Relaxed point defects in BP (F-43m)

Each is one defect in a periodic cell, named by the atoms that it adds and removes. Nearby atoms may have rearranged, and its site needn't be the most stable one. Unless it was free, the lattice is the bulk crystal's, which may come from another functional.

Mn in place of one B atom (B26MnP27, charge +4, atomic moments summing to 2.1 μB), loosely relaxed in r2SCAN:
54
Lattice="-6.8055 0 6.8055 0 6.8055 6.8055 -6.8055 6.8055 0" pbc="T T T"
Mn -6.807 6.808 0.144
B -2.303 0.031 2.288
B -0.019 2.306 2.29
B -6.785 4.501 2.29
B -4.501 6.777 2.289
P -3.402 3.403 3.406
P -5.675 5.671 3.413
P -7.934 7.942 3.413
B -4.528 0.032 4.515
B -6.78 2.277 4.516
B -2.267 2.271 4.515
B -4.536 4.536 4.515
B -0.024 4.531 4.516
B -6.805 6.807 4.515
B -2.277 6.775 4.514
P -5.671 3.418 5.669
P -7.936 5.674 5.684
P -3.422 5.669 5.668
P -10.187 7.944 5.668
P -5.673 7.939 5.684
P -7.939 10.195 5.669
B -4.5 2.303 6.759
B -6.8 4.541 6.781
B -2.304 4.504 6.759
B -9.069 6.809 6.781
B -4.54 6.804 6.781
B -6.81 9.072 6.781
P -7.936 3.411 7.944
P -10.197 5.67 7.943
P -3.412 7.943 7.943
P -5.673 10.202 7.944
P -5.67 5.673 7.957
P -7.94 7.94 7.957
P -10.207 10.209 7.964
P -12.294 8.118 8.088
P -8.12 12.3 8.088
B -9.072 4.537 9.049
B -4.538 9.076 9.048
B -4.544 4.544 9.072
B -6.805 6.806 9.052
B -9.066 9.069 9.072
P -7.942 5.667 10.203
P -10.201 7.946 10.229
P -5.667 7.946 10.203
P -12.472 10.221 10.231
P -7.943 10.198 10.231
P -10.214 12.473 10.23
B -11.34 9.079 11.335
B -9.075 11.34 11.335
P -8.037 8.031 12.356
P -12.379 12.389 12.358
P -10.208 10.21 12.494
B -9.087 9.089 13.6
B -11.329 11.331 13.6

Mn in place of one B atom (B26MnP27, charge +2, atomic moments summing to 2 μB), loosely relaxed in r2SCAN:
54
Lattice="-6.8055 0 6.8055 0 6.8055 6.8055 -6.8055 6.8055 0" pbc="T T T"
B -2.281 2.283 0.007
B -4.524 4.525 0.007
Mn -6.806 6.807 0.152
B -2.301 0.03 2.294
B -4.533 2.274 2.262
B -0.021 2.306 2.296
B -6.784 4.502 2.296
B -2.271 4.534 2.262
B -4.503 6.778 2.294
P -3.402 3.404 3.391
P -5.678 5.676 3.407
P -7.932 7.937 3.407
B -4.528 0.036 4.519
B -6.777 2.275 4.521
B -2.267 2.27 4.527
B -9.073 4.536 4.546
B -4.538 4.538 4.527
B -0.027 4.532 4.521
B -6.805 6.806 4.54
B -2.276 6.772 4.519
B -4.537 9.077 4.546
P -5.676 3.421 5.66
P -7.938 5.673 5.667
P -3.421 5.676 5.659
P -10.188 7.937 5.659
P -5.672 7.94 5.667
P -7.934 10.192 5.66
B -4.503 2.303 6.754
B -6.804 4.543 6.804
B -2.301 4.505 6.754
B -9.069 6.806 6.804
B -4.541 6.807 6.804
B -6.805 9.07 6.804
P -7.938 3.415 7.926
P -10.196 5.67 7.926
P -5.673 5.676 7.931
P -7.936 7.938 7.931
P -3.414 7.943 7.926
P -5.672 10.199 7.926
P -10.208 10.209 7.961
P -12.301 8.115 8.084
P -8.114 12.303 8.084
B -4.546 4.547 9.077
B -6.805 6.807 9.067
B -9.064 9.066 9.078
P -7.94 5.669 10.182
P -5.669 7.944 10.182
P -10.197 7.95 10.219
P -12.47 10.223 10.22
P -7.945 10.196 10.22
P -10.218 12.469 10.219
P -8.023 8.019 12.365
P -12.392 12.4 12.365
P -10.208 10.21 12.475

Mn in place of one B atom (B26MnP27, atomic moments summing to 3.3 μB), loosely relaxed in r2SCAN:
54
Lattice="-6.8055 0 6.8055 0 6.8055 6.8055 -6.8055 6.8055 0" pbc="T T T"
B -2.291 0.012 2.303
B -4.536 2.269 2.268
B -0.009 2.296 2.304
B -6.796 4.512 2.304
B -4.514 6.796 2.303
P -3.402 3.404 3.401
P -5.67 5.671 3.412
P -7.939 7.942 3.412
B -9.074 4.538 4.544
B -4.535 4.537 4.549
B -6.805 6.807 4.547
B -9.075 9.077 4.549
B -4.536 9.076 4.544
P -5.679 3.403 5.666
P -7.94 5.672 5.671
P -3.401 5.68 5.667
P -10.209 7.933 5.667
P -5.67 7.941 5.671
P -7.93 10.21 5.666
B -4.535 2.273 6.793
B -6.806 4.538 6.811
B -2.27 4.535 6.793
B -9.075 6.805 6.812
B -4.534 6.808 6.812
B -6.804 9.075 6.811
P -7.941 3.401 7.932
P -10.212 5.669 7.931
P -5.671 5.674 7.936
P -7.938 7.939 7.936
P -3.397 7.944 7.931
P -10.208 10.209 7.943
P -5.668 10.212 7.931
P -12.375 8.046 8.093
P -8.04 12.372 8.093
B -9.073 4.539 9.074
B -4.541 4.542 9.079
B -6.805 6.807 9.076
B -9.069 9.071 9.079
P -7.939 5.672 10.201
P -10.206 7.935 10.208
P -5.67 7.942 10.201
P -12.483 10.211 10.207
P -7.932 10.208 10.208
P -10.209 12.484 10.208
B -6.801 4.511 11.312
B -9.099 6.809 11.312
B -4.511 6.805 11.312
B -6.809 9.102 11.311
P -8.066 8.073 12.34
P -12.349 12.346 12.34
P -10.208 10.209 12.484
Mn -6.805 6.806 13.607
B -9.095 9.099 13.601
B -11.32 11.319 13.601

Mn in place of one B atom (B26MnP27, charge -2, atomic moments summing to 1.5 μB), loosely relaxed in r2SCAN:
54
Lattice="-6.8055 0 6.8055 0 6.8055 6.8055 -6.8055 6.8055 0" pbc="T T T"
B -6.816 4.536 2.295
B -9.072 6.795 2.293
B -4.538 6.819 2.293
B -6.794 9.077 2.295
P -3.401 3.403 3.406
P -5.672 5.674 3.402
P -7.938 7.94 3.402
B -9.077 4.535 4.543
B -6.805 6.807 4.549
B -4.538 4.541 4.555
B -9.071 9.071 4.557
P -5.674 3.393 5.672
P -7.943 5.669 5.672
P -3.388 5.676 5.673
P -10.222 7.936 5.673
P -5.667 7.943 5.672
P -7.935 10.221 5.672
B -6.805 4.532 6.816
B -9.08 6.806 6.816
B -4.529 6.807 6.817
B -11.35 9.07 6.828
B -6.805 9.08 6.816
B -9.065 11.349 6.828
P -7.938 3.389 7.939
P -10.226 5.674 7.938
P -5.668 5.67 7.944
P -7.941 7.942 7.944
P -3.384 7.94 7.939
P -10.208 10.21 7.925
P -5.673 10.225 7.939
P -12.472 7.953 8.006
P -7.943 12.466 8.006
B -9.07 4.544 9.076
B -6.805 6.806 9.09
B -9.077 9.079 9.084
B -4.54 9.07 9.075
B -11.338 11.339 9.084
P -7.941 5.67 10.218
P -10.212 7.931 10.201
P -5.668 7.943 10.218
P -12.486 10.205 10.201
P -7.93 10.213 10.201
P -10.203 12.488 10.2
B -9.099 6.826 11.324
B -11.338 9.079 11.349
B -6.823 9.104 11.323
B -13.591 11.315 11.323
B -11.316 13.592 11.324
P -8.053 8.065 12.379
P -12.362 12.354 12.379
P -10.207 10.21 12.49
Mn -6.805 6.807 13.507
B -9.096 9.1 13.602
B -11.319 11.318 13.602

Mn in place of one B atom (B26MnP27, charge -1, atomic moments summing to 2.5 μB), loosely relaxed in r2SCAN:
54
Lattice="-6.8055 0 6.8055 0 6.8055 6.8055 -6.8055 6.8055 0" pbc="T T T"
B -6.792 4.526 2.285
B -9.075 6.799 2.29
B -4.519 6.799 2.29
B -6.802 9.071 2.285
P -3.395 3.397 3.399
P -5.659 5.663 3.405
P -7.936 7.935 3.405
B -6.797 6.799 4.541
B -4.526 4.53 4.552
B -9.069 9.068 4.552
P -5.667 3.389 5.668
P -7.934 5.662 5.663
P -3.387 5.671 5.669
P -10.207 7.927 5.669
P -5.661 7.937 5.663
P -7.928 10.21 5.668
B -6.799 4.528 6.808
B -9.066 6.797 6.809
B -4.529 6.801 6.809
B -11.338 9.063 6.815
B -6.795 9.07 6.808
B -9.062 11.341 6.815
P -7.934 3.387 7.929
P -10.209 5.664 7.929
P -5.663 5.663 7.936
P -7.932 7.936 7.936
P -3.385 7.934 7.928
P -10.2 10.202 7.927
P -5.661 10.211 7.929
P -12.435 7.964 8.034
P -7.965 12.439 8.035
B -9.065 4.532 9.07
B -6.797 6.799 9.078
B -9.065 9.07 9.076
B -4.53 9.065 9.07
B -11.335 11.333 9.076
P -7.933 5.664 10.204
P -10.204 7.925 10.193
P -5.662 7.934 10.204
P -12.482 10.193 10.189
P -7.918 10.211 10.189
P -10.196 12.479 10.193
B -9.097 6.81 11.312
B -11.333 9.07 11.338
B -6.806 9.1 11.311
B -13.594 11.304 11.311
B -9.067 11.334 11.338
B -11.303 13.594 11.312
P -8.072 8.086 12.34
P -12.328 12.318 12.34
P -10.2 10.202 12.478
Mn -6.799 6.799 13.499
B -9.097 9.099 13.595
B -11.303 11.305 13.596

Mn in place of one B atom (B26MnP27, charge +1, atomic moments summing to 2.7 μB), loosely relaxed in r2SCAN:
54
Lattice="-6.8055 0 6.8055 0 6.8055 6.8055 -6.8055 6.8055 0" pbc="T T T"
B -2.312 2.315 0.015
B -4.492 4.493 0.015
B -2.289 0.02 2.282
B -4.541 2.266 2.283
B -0.013 2.293 2.283
B -6.791 4.515 2.283
B -2.263 4.542 2.283
B -4.516 6.787 2.282
P -3.402 3.404 3.403
P -5.676 5.676 3.4
P -7.934 7.937 3.4
B -6.805 2.294 4.527
B -9.071 4.54 4.543
B -4.541 4.541 4.536
B -11.319 6.813 4.527
B -6.805 6.807 4.54
B -2.29 6.801 4.527
B -9.069 9.072 4.536
B -4.539 9.073 4.543
B -6.805 11.319 4.527
P -5.679 3.418 5.664
P -7.938 5.674 5.667
P -3.417 5.679 5.664
P -10.193 7.934 5.664
P -5.672 7.939 5.668
P -7.931 10.195 5.664
B -4.515 2.292 6.769
B -6.806 4.545 6.811
B -2.289 4.516 6.769
B -9.067 6.805 6.811
B -4.542 6.809 6.812
B -6.803 9.068 6.811
P -7.943 3.418 7.935
P -10.194 5.666 7.935
P -5.674 5.676 7.94
P -7.936 7.937 7.94
P -3.416 7.947 7.935
P -10.208 10.209 7.947
P -5.667 10.196 7.935
P -12.35 8.067 8.051
P -8.065 12.352 8.051
B -4.541 4.542 9.078
B -6.805 6.807 9.084
B -9.069 9.071 9.078
P -7.932 5.677 10.214
P -10.208 7.943 10.207
P -5.677 7.936 10.214
P -12.476 10.208 10.206
P -7.94 10.21 10.206
P -10.207 12.476 10.207
P -8.096 8.1 12.385
P -12.319 12.319 12.385
P -10.208 10.209 12.478
Mn -6.805 6.807 13.591

Mn in place of one B atom (B26MnP27, charge +3, atomic moments summing to 2.8 μB), loosely relaxed in r2SCAN:
54
Lattice="-6.8055 0 6.8055 0 6.8055 6.8055 -6.8055 6.8055 0" pbc="T T T"
B -2.28 2.296 0.032
B -4.513 4.526 0.03
B -2.284 0.038 2.303
B -4.521 2.286 2.288
B -0.017 2.269 2.262
B -6.773 4.521 2.303
B -2.271 4.537 2.266
B -4.543 6.786 2.257
P -3.391 3.416 3.411
P -5.666 5.685 3.425
P -7.925 7.948 3.425
B -4.512 0.038 4.531
B -6.77 2.295 4.531
B -2.267 2.278 4.536
B -9.068 4.544 4.549
B -4.528 4.541 4.534
B -6.796 6.816 4.552
B -4.53 9.083 4.556
P -5.666 3.432 5.676
P -7.933 5.68 5.677
P -3.451 5.692 5.692
P -10.183 7.945 5.676
P -5.666 7.945 5.683
P -7.919 10.158 5.691
Mn -0.918 5.888 5.901
B -4.549 2.26 6.763
B -6.798 4.556 6.811
B -9.059 6.814 6.811
B -4.534 6.836 6.835
B -6.777 9.076 6.835
B -9.117 11.3 6.824
P -7.927 3.426 7.939
P -10.19 5.683 7.937
P -5.668 5.682 7.942
P -7.932 7.943 7.942
P -12.387 8.038 8.034
P -3.402 7.958 7.958
P -10.225 10.193 7.99
P -5.656 10.21 7.957
P -8.006 12.413 8.108
B -4.538 4.558 9.081
B -6.779 6.833 9.073
B -9.055 9.074 9.081
P -7.927 5.683 10.149
P -10.22 7.974 10.202
P -5.658 7.955 10.21
P -12.446 10.198 10.2
P -7.939 10.215 10.227
P -10.203 12.477 10.225
B -9.097 6.828 11.301
B -13.584 11.321 11.303
P -7.991 8.084 12.428
P -12.337 12.421 12.42
P -10.198 10.22 12.486
